Relaxed structures: amorphous Ti39Hf37Zr24 oxide

A learned potential made each cell by melting and quenching, and DFT then relaxed it at 0 K.

A cell of the glass, with its volume free (Hf12O66Ti13Zr8), relaxed in r2SCAN+rVV10:
99
Lattice="10.5589 0 0 0 10.5589 0 0 0 10.5589" pbc="T T T"
O 5.874 1.986 0.218
O 7.201 10.188 0.37
O 9.826 5.702 0.552
O 4.846 5.873 0.604
O 1.926 6.914 0.639
O 2.047 1.039 0.823
Hf 4.953 3.882 0.776
Ti 3.969 1.07 0.896
O 6.33 7.845 0.876
Ti 0.663 10.287 0.907
O 2.714 4.238 1.166
O 0.286 3.513 1.341
Hf 8.706 4.048 1.253
Ti 3.118 8.208 1.372
O 6.846 4.686 1.468
O 8.327 2.036 1.62
Hf 8.286 8.796 1.621
O 4.579 9.968 1.662
Hf 0.928 5.582 1.794
O 4.246 2.305 2.169
O 1.923 9.362 2.18
O 9.978 9.813 2.322
Hf 5.925 6.426 2.475
O 3.99 7.332 2.546
O 8.01 7.124 2.666
O 4.801 4.674 2.945
O 7.264 10.095 2.851
O 0.253 7.039 2.978
O 9.54 4.679 3.091
Ti 3.18 3.613 3.271
Zr 8.04 1.297 3.537
O 1.831 4.868 3.523
O 7.017 3.007 3.735
O 1.959 2.346 3.793
Zr 5.354 9.975 3.775
O 5.824 8.06 3.999
Zr 0.88 9.194 3.978
Hf 9.248 6.404 4.204
O 9.741 1.996 4.283
Hf 0.356 3.605 4.282
O 6.75 5.661 4.348
O 3.729 0.187 4.546
Ti 5.866 4.015 4.559
O 9.822 8.346 4.816
O 6.429 0.797 4.874
O 2.128 7.888 4.859
O 4.019 3.252 4.951
O 1.022 0.252 5.152
O 10.377 5.143 5.497
O 4.394 5.95 5.615
O 8.858 0.003 5.688
Hf 2.762 1.479 5.694
O 8.205 6.953 5.944
Zr 6.135 7.202 5.855
Ti 10.135 1.329 6.231
O 0.912 2.83 6.177
Ti 2.956 7.115 6.169
Ti 8.792 8.685 6.33
O 6.176 3.771 6.407
O 4.431 8.335 6.462
O 7 9.081 6.481
Zr 7.158 0.717 6.832
O 8.686 2.326 6.839
O 2.269 5.308 6.766
Hf 4.337 4.609 7.223
O 2.695 0.284 7.285
Ti 0.602 4.607 7.351
O 5.253 0.471 7.466
O 3.79 2.682 7.476
O 6.096 5.947 7.544
O 0.116 0.415 7.743
O 2.318 8.092 7.762
O 9.342 5.048 7.852
O 9.676 8.291 7.905
Hf 3.875 9.541 8.022
Zr 7.515 4.142 8.099
O 6.788 2.113 8.429
O 8.233 0.048 8.589
O 0.998 3.481 8.749
O 3.765 6.039 8.697
Ti 4.925 1.928 8.767
O 0.838 6.13 8.827
O 5.84 8.539 8.911
Ti 9.954 9.915 8.962
O 5.443 4.103 9.141
Ti 2.348 7.04 9.281
Zr 9.434 6.646 9.359
O 7.575 5.885 9.526
Hf 5.692 6.573 9.504
O 4.45 0.196 9.739
O 8.461 3.363 9.882
O 0.997 9.299 10.035
O 3.616 2.553 10.141
O 3.706 8.348 10.105
Hf 7.87 1.435 10.184
O 9.136 8.39 10.418
O 9.923 0.684 10.473
Zr 1.589 2.914 10.533
Ti 5.679 9.354 10.543

A cell of the glass, with its volume free (Hf12O66Ti13Zr8), relaxed in r2SCAN+rVV10:
99
Lattice="10.6455 0 0 0 10.6455 0 0 0 10.6455" pbc="T T T"
O 9.726 1.325 0.105
Ti 1.464 1.824 0.225
Zr 6.519 4.113 0.236
O 2.645 3.457 0.313
O 6.197 10.405 0.383
O 6.77 6.082 0.641
Ti 10.155 4.936 0.696
O 5.043 2.573 0.862
O 3.186 5.98 0.984
O 0.332 3.332 1.144
O 8.57 4.061 1.118
Hf 2.61 7.893 1.195
O 7.621 1.617 1.431
O 0.55 8.534 1.431
O 4.545 8.495 1.434
O 1.106 0.627 1.624
Ti 9.375 2.318 1.581
Hf 5.761 1.013 1.999
O 0.035 5.977 1.998
O 8.044 7.698 2.028
Zr 3.637 4.163 2.075
O 5.607 4.607 2.234
O 3.963 0.184 2.55
O 9.299 9.842 2.724
Zr 6.694 6.259 2.76
Zr 9.907 7.659 2.933
Ti 0.254 0.215 3.136
O 9.898 1.7 3.223
O 2.83 2.667 3.156
Ti 4.654 8.914 3.222
O 6.298 9.991 3.186
O 2.723 8.366 3.261
O 2.642 5.314 3.398
O 5.476 2.062 3.651
O 8.125 5.368 3.725
O 5.51 7.444 3.813
Ti 3.385 1.221 3.98
Ti 7.955 9.678 3.956
O 1.76 0.353 4.341
O 0.361 9.011 4.335
O 0.175 3.892 4.505
O 0.001 6.421 4.593
O 8.642 8.118 4.645
Ti 1.43 5.141 4.665
Ti 2.177 9.125 4.948
O 4.003 9.729 4.995
O 8.299 0.292 5.118
Hf 9.174 4.726 5.24
O 4.594 4.502 5.275
Zr 5.704 2.907 5.422
O 4.051 1.59 5.759
O 7.636 3.545 5.866
O 1.795 7.699 6.067
Hf 10.24 7.899 6.074
O 6.535 9.244 6.33
O 1.975 4.688 6.391
O 0.802 1.972 6.549
O 9.002 6.3 6.498
O 6.545 1.263 6.701
Hf 4.89 10.594 6.677
Ti 7.885 10.518 6.949
O 9.627 9.689 6.968
O 1.86 9.988 6.985
Hf 4.128 4.954 7.139
O 5.544 6.412 7.113
O 9.803 4.008 7.346
Ti 0.997 3.365 7.565
O 5.475 3.443 7.55
Hf 0.341 0.413 7.779
Ti 6.174 7.891 7.763
O 4.332 8.934 7.81
Hf 7.638 2.977 7.864
O 0.11 7.424 8.044
O 8.828 1.242 8.138
Zr 2.148 8.25 8.244
O 3.077 6.394 8.273
O 2.867 3.666 8.394
Hf 9.374 5.843 8.445
O 4.541 0.737 8.51
O 7.825 7.331 8.534
O 7.014 10.051 8.62
O 0.906 1.995 9.029
O 7.868 4.554 9.097
O 0.666 9.68 9.293
Zr 4.262 2.518 9.522
O 0.401 4.84 9.517
O 6.728 2.261 9.583
O 5.701 7.983 9.645
O 4.835 4.562 9.848
Hf 4.721 9.758 9.794
Zr 2.449 5.292 9.853
Hf 7.922 0.563 10.133
O 2.975 8.957 10.109
O 1.442 7.161 10.165
Ti 10.541 8.389 10.326
O 9.397 6.7 10.4
O 3.047 1.057 10.454
Hf 7.511 7.765 10.54
O 8.886 9.322 10.482

A cell of the glass, with its volume free (Hf13O68Ti13Zr8), relaxed in r2SCAN+rVV10:
102
Lattice="10.7042 0 0 0 10.7042 0 0 0 10.7042" pbc="T T T"
Ti 3.352 9.36 0.021
O 6.476 7.307 0.185
Hf 8.265 8.319 0.224
O 5.224 10.173 0.242
O 7.608 4.835 0.306
O 6.769 1.5 0.431
O 2.661 5.198 0.545
Hf 0.808 6.563 0.477
O 4.203 2.491 0.558
Zr 0.314 2.847 0.637
O 0.052 4.76 0.55
O 1.512 8.801 0.661
O 9.831 7.465 0.87
Hf 7.801 3.042 1.187
O 2.78 0.215 1.31
O 3.891 8.199 1.276
O 0.129 0.58 1.356
Ti 6.392 5.707 1.427
O 8.108 9.904 1.582
Zr 6.244 10.688 1.914
Ti 3.383 1.861 2.026
O 1.926 2.999 1.955
Ti 1.289 9.999 1.999
O 9.531 2.663 2.179
O 6.267 3.907 2.235
O 4.685 6.094 2.309
O 1.487 6.601 2.442
O 7.514 6.57 2.528
Hf 2.934 5.075 2.569
Zr 9.286 0.573 2.819
O 7.379 1.566 2.854
O 4.886 1.145 2.96
Ti 4.175 7.889 3.015
O 5.692 9.026 3.101
O 3.926 3.416 3.4
O 2.777 9.24 3.5
O 0.111 9.961 3.539
O 9.88 5.146 3.768
Hf 5.917 2.713 3.957
O 1.661 4.553 4.1
O 9.796 7.517 4.144
O 2.232 1.136 4.24
O 8.144 9.977 4.224
O 3.271 6.639 4.27
Zr 8.083 6.331 4.44
Zr 0.833 6.469 4.39
O 7.353 4.147 4.546
O 9.607 1.638 4.587
O 5.94 7.021 4.76
Ti 6.62 8.927 4.818
Hf 9.261 3.681 4.858
Hf 2.561 2.978 4.975
Ti 2.074 10.101 5.023
Hf 9.727 9.136 5.319
O 6.7 1.449 5.455
O 1.128 8.388 5.475
O 4.608 2.747 5.676
O 7.976 8.004 5.772
O 5.345 9.533 5.821
O 0.441 3.205 5.933
Hf 4.483 6.444 6.031
O 0.437 10.657 6.008
O 9.024 5.438 6.11
O 3.156 4.772 6.153
Ti 10.288 1.522 6.331
O 0.832 6.131 6.653
O 3.276 7.782 6.748
O 2.897 10.351 6.69
O 8.736 2.612 6.813
O 8.796 10.661 6.849
Ti 7.276 1.085 7.024
O 2.44 2.498 7.079
Ti 4.349 3.677 7.235
O 5.495 5.064 7.244
O 10.089 8.369 7.369
Zr 1.38 4.387 7.572
Hf 1.513 8.022 7.698
Hf 4.478 9.34 7.677
O 5.552 7.576 7.807
Hf 9.534 6.263 7.867
O 6.027 10.693 8.055
O 10.599 1.276 8.203
Ti 9.94 10.087 8.343
Hf 1.997 1.036 8.429
O 10.277 4.364 8.4
O 7.861 4.945 8.357
O 7.031 2.234 8.54
Ti 8.616 3.333 8.618
O 3.033 4.765 8.606
O 1.073 9.829 8.68
O 4.44 2.721 8.807
Zr 6.425 6.259 9.06
O 0.687 6.756 9.094
O 8.266 7.289 9.08
O 3.629 0.123 9.204
O 3.188 8.374 9.174
Zr 5.474 1.203 9.658
O 8.924 9.839 9.71
O 1.687 2.484 9.777
Ti 3.704 4.09 10.195
O 9.149 2.68 10.259
O 5.179 5.078 10.272

A cell of the glass, with its volume free (Hf12O66Ti13Zr8), relaxed in r2SCAN+rVV10:
99
Lattice="10.5785 0 0 0 10.5785 0 0 0 10.5785" pbc="T T T"
O 3.649 6.818 0.038
O 6.887 0.069 0.077
O 9.303 4.763 0.108
Hf 1.697 6.987 0.18
Ti 5.182 5.891 0.261
O 6.094 7.782 0.375
O 6.85 2.936 0.582
O 0.798 8.894 0.633
O 3.294 10.519 0.685
O 8.839 7.553 0.922
O 9.203 0.233 1.042
O 7.151 5.656 1.134
Hf 1.18 3.918 1.179
Hf 4.819 2.814 1.258
O 1.004 0.947 1.405
O 0.806 5.886 1.579
O 10.13 2.896 1.663
Hf 8.325 3.934 1.776
O 4.973 4.761 1.755
Ti 7.362 0.386 1.924
O 2.834 3.089 1.913
Hf 1.947 9.854 2.087
O 5.535 1.109 2.238
Hf 7.17 7.586 2.175
O 2.104 7.767 2.413
O 8.148 2.033 2.641
O 6.794 9.438 2.641
Ti 10.106 1.122 2.656
O 5.04 7.048 2.777
O 9.266 5.249 3.116
Hf 0.332 6.568 3.454
O 3.562 9.696 3.477
O 0.61 10.343 3.546
O 8.696 0.147 3.618
O 4.684 3.057 3.606
O 7.204 4.001 3.555
O 1.2 4.312 3.57
Hf 5.499 5.14 3.7
O 9.742 8.084 3.73
Hf 3.543 7.704 3.848
O 7.101 6.575 3.889
Ti 2.898 3.526 4.006
Zr 4.699 0.806 4.107
O 10.243 2.194 4.294
O 3.585 5.295 4.391
O 2.893 1.607 4.698
Ti 8.202 2.062 4.651
Ti 8.126 5.322 4.775
O 6.465 1.37 4.944
O 1.798 7.008 4.874
Hf 9.706 9.666 5.038
O 10.004 5.808 5.29
Zr 0.127 3.822 5.399
O 6.171 4.937 5.612
O 8.644 3.637 5.658
O 7.821 9.102 5.697
O 2.238 3.706 5.818
O 4.302 7.329 5.81
O 5.087 10.05 5.791
O 8.616 0.904 6.027
O 0.506 0.036 6.343
Ti 6.987 10.513 6.259
Zr 2.652 5.945 6.44
O 7.965 6.436 6.45
Zr 1.954 1.523 6.577
O 10.269 8.262 6.638
O 2.792 10.147 6.904
Ti 4.145 8.889 7.038
Ti 9.716 6.583 7.063
O 0.381 2.76 7.223
O 0.751 5.405 7.247
Zr 6.051 6.117 7.193
O 4.19 5.047 7.528
O 2.558 7.748 7.608
O 5.801 8.075 7.69
Hf 1.061 9.273 7.79
O 3.329 2.055 7.964
O 6.908 0.152 8.121
O 6.202 3.077 8.115
Ti 4.492 3.4 8.516
O 9.085 5.525 8.477
Zr 10.56 4.092 8.845
O 4.416 9.661 8.906
O 9.907 10.044 9.026
O 1.632 0.298 9.081
O 6.439 5.77 9.239
O 0.352 7.61 9.187
O 8.218 7.951 9.156
Zr 7.134 1.83 9.411
O 9.097 2.287 9.357
Zr 6.426 9.054 9.416
Ti 3.475 0.485 9.595
O 1.405 5.145 9.931
O 4.78 1.806 9.985
O 1.051 2.768 10.036
O 4.381 4.241 10.134
Ti 8.15 6.164 10.117
Hf 10.543 1.063 10.198
Ti 9.749 8.653 10.2

A cell of the glass, with its volume free (Hf12O66Ti13Zr8), relaxed in r2SCAN+rVV10:
99
Lattice="10.5622 0 0 0 10.5622 0 0 0 10.5622" pbc="T T T"
O 3.66 5.792 0.099
O 7.201 5.521 0.342
Ti 8.202 7.468 0.344
O 7.813 1.645 0.356
Ti 3.79 7.842 0.358
O 9.547 8.952 0.419
O 4.406 9.572 0.546
O 10.498 1.486 0.66
O 0.937 6.072 0.828
Ti 1.274 2.628 0.95
Hf 0.702 8.154 0.992
Hf 3.987 0.975 1.086
O 6.939 8.286 1.347
O 8.124 3.678 1.736
O 1.845 9.551 1.666
O 5.276 2.38 1.795
O 8.992 6.597 1.755
O 2.82 2.447 2.072
O 3.227 7.293 2.073
O 5.67 5.9 2.247
O 0.75 3.889 2.416
Ti 7.456 5.362 2.358
Hf 7.139 2.001 2.536
O 6.369 10.539 2.557
Zr 1.787 5.676 2.77
O 0.701 7.492 2.934
O 3.668 0.218 3.117
O 8.884 1.244 3.116
Ti 7.16 8.768 3.082
O 3.579 4.927 3.363
Hf 2.751 8.894 3.375
O 9.034 9.009 3.418
Zr 4.325 3.077 3.533
O 5.038 8.438 3.542
O 6.515 3.848 3.603
Ti 4.778 6.566 3.671
O 7.419 7.046 3.743
O 8.85 4.963 3.805
Ti 9.952 0.099 3.935
Zr 9.514 6.917 4.088
O 0.641 1.633 4.173
Ti 5.311 10.512 4.17
O 5.816 1.654 4.343
Zr 10.372 3.565 4.366
O 1.149 9.748 4.358
O 0.712 5.475 4.524
O 2.866 7.128 4.519
O 3.145 2.285 4.944
Ti 2.153 0.832 4.976
O 6.819 9.724 4.976
O 5.514 5.878 5.198
O 8.721 2.919 5.391
O 3.747 9.882 5.376
O 9.385 0.08 5.646
Hf 7.151 4.241 5.565
O 10.509 7.556 5.772
O 5.228 3.569 6.187
O 2.777 4.733 6.171
O 8.229 5.883 6.162
Hf 1.746 6.548 6.182
O 0.384 3.616 6.388
O 1.434 0.481 6.591
Ti 4.477 5.2 6.734
Hf 0.111 9.381 6.76
Hf 7.518 10.285 6.781
O 1.95 8.49 6.901
Ti 3.851 8.767 6.893
O 3.777 6.95 7.029
O 8.722 8.753 7.179
O 7.287 3.155 7.375
O 6.005 8.698 7.383
Zr 9.34 2.78 7.487
Hf 7.502 7.144 7.497
O 5.943 0.659 7.581
O 3.289 2.047 7.843
Zr 1.967 3.607 7.811
O 6.065 5.761 7.886
O 8.778 0.918 8.046
Hf 5.348 2.498 8.135
O 1.415 5.736 8.146
O 0.657 2.146 8.436
O 3.645 9.759 8.388
O 4.037 4.402 8.454
Zr 2.003 0.585 8.654
O 0.312 9.939 8.765
O 8.436 6.935 9.176
O 9.151 3.734 9.283
Hf 5.567 9.823 9.311
O 7.516 9.726 9.542
O 6.123 3.543 9.739
Hf 5.446 5.484 9.77
O 5.279 7.601 9.798
O 5.038 1.158 9.87
Ti 1.954 5.72 9.925
Zr 9.171 0.27 9.997
O 1.716 3.884 10.081
O 2.165 7.82 10.061
O 2.381 1.261 10.498
Ti 7.851 3.485 10.454

A cell of the glass, with its volume free (Hf13O68Ti13Zr8), relaxed in r2SCAN+rVV10:
102
Lattice="10.767 0 0 0 10.767 0 0 0 10.767" pbc="T T T"
O 1.854 5.691 0.104
O 4.16 4.388 0.229
Ti 0.565 7.07 0.225
Zr 3.012 0.44 0.352
O 8.031 7.796 0.504
O 5.065 0.793 0.652
O 5.721 6.382 1.116
O 9.194 4.014 1.153
O 2.426 2.138 1.435
O 10.178 6.532 1.53
O 1.595 7.796 1.649
Hf 6.708 10.582 1.681
O 5.801 3.401 1.798
Hf 3.691 8.098 1.82
Ti 4.868 5.039 1.911
O 3.205 10.077 2.045
Ti 8.935 7.885 2.238
O 7.974 1.339 2.31
O 5.663 8.874 2.301
O 1.042 4.373 2.36
O 3.315 6.088 2.545
O 8.53 9.657 2.561
Ti 9.828 3.874 2.806
O 5.5 0.845 3.133
O 10.567 2.174 3.118
Zr 1.044 6.376 3.094
Hf 1.84 2.73 3.256
Hf 6.675 2.531 3.444
O 7.837 6.999 3.364
O 3.558 3.768 3.689
O 5.484 5.615 3.701
O 10.441 7.959 3.651
O 8.194 3.907 3.771
Zr 9.245 0.587 3.878
O 10.196 5.329 3.977
O 3.763 8.39 4.005
Zr 5.987 7.663 4.145
Zr 4.222 10.412 4.139
O 2.887 1.245 4.351
Ti 3.794 5.462 4.625
O 0.407 10.464 4.672
O 7.594 1.242 4.765
O 2.198 6.482 4.813
O 6.011 9.496 4.896
O 5.679 3.197 5.069
Zr 8.43 5.644 5.056
O 1.504 3.076 5.279
Ti 4.057 2.597 5.419
O 8.673 9.843 5.398
Hf 10.321 8.775 5.491
O 9.969 1.691 5.633
O 4.612 6.905 5.69
O 5.041 0.882 5.924
O 7 6.949 5.893
Zr 1.215 1.109 5.974
Ti 2.941 8.057 5.969
O 3.066 9.919 6.049
O 9.626 6.927 6.079
O 3.598 4.365 6.174
Hf 7.002 10.722 6.274
O 8.747 4.42 6.597
O 1.192 8.165 6.61
Ti 9.235 2.748 6.942
O 0.975 5.318 6.906
O 3.016 1.902 7.022
Ti 1.94 3.877 7.128
O 7.695 1.771 7.231
O 5.438 9.483 7.439
Hf 5.716 7.514 7.459
O 0.471 2.658 7.597
O 0.723 0.225 7.745
O 3.555 7.522 7.691
Hf 4.189 0.333 7.807
Hf 10.656 6.677 7.802
O 10.01 8.666 8.04
O 7.748 10.224 8.063
O 5.639 1.325 8.788
O 2.624 4.432 8.786
O 7.331 7.673 8.807
O 9.146 2.752 8.885
O 5.316 6.244 9.048
Zr 1.038 9.478 9.002
Ti 7.667 1.209 9.105
O 1.399 7.393 9.116
Ti 0.079 1.552 9.239
O 3.068 10.134 9.212
Hf 3.284 6.39 9.397
O 9.466 0.411 9.524
O 10.106 5.736 9.537
Hf 8.579 9.134 9.583
O 3.352 2.117 9.879
O 7.587 5.049 10.029
Ti 9.23 4.185 10.144
O 0.341 3.085 10.312
Ti 6.801 6.584 10.311
O 1.065 0.38 10.359
O 7.267 2.41 10.425
O 10.504 8.733 10.531
Hf 5.311 2.567 10.576
O 7.329 10.419 10.572
Hf 2.202 3.675 10.737
O 3.734 7.848 10.667
